Relaxed structures from a DFT study of gaseous Mo(CO)(PF3); name: carbonyl(trifluorophosphine)molybdenum

They can include metastable forms and fragments. An ion may have rearranged or come apart. Learned potentials proposed many of the starting structures.

The neutral form of Mo(CO)(PF3) (1 C, 3 F, 1 Mo, 1 O and 1 P atoms, triplet), relaxed in ωB97X-D3(BJ):
7
pbc="F F F"
Mo -1.745 -0.629 0.25
C -1.369 1.174 -0.251
O -1.123 2.261 -0.554
F 1.308 0.556 -0.327
P 0.455 -0.67 0.156
F 1.185 -1.746 -0.746
F 1.288 -0.946 1.472

The cation of Mo(CO)(PF3) (1 C, 3 F, 1 Mo, 1 O and 1 P atoms, charge +1, sextet), relaxed in ωB97X-D3(BJ):
7
pbc="F F F"
Mo -0.728 0.604 -0.145
C -2.434 2.056 -0.452
O -3.275 2.776 -0.603
F 2.632 -0.489 -0.058
P 1.223 -1.035 0.225
F 1.204 -2.321 -0.617
F 1.378 -1.59 1.65

The anion of Mo(CO)(PF3) (1 C, 3 F, 1 Mo, 1 O and 1 P atoms, charge -1, doublet), relaxed in ωB97X-D3(BJ):
7
pbc="F F F"
Mo -1.61 0.866 0.182
C -0.57 0.508 1.683
O 0.097 0.277 2.632
F 0.072 -0.344 -2.428
P 0.013 -0.109 -0.824
F 1.534 0.425 -0.753
F 0.465 -1.623 -0.493
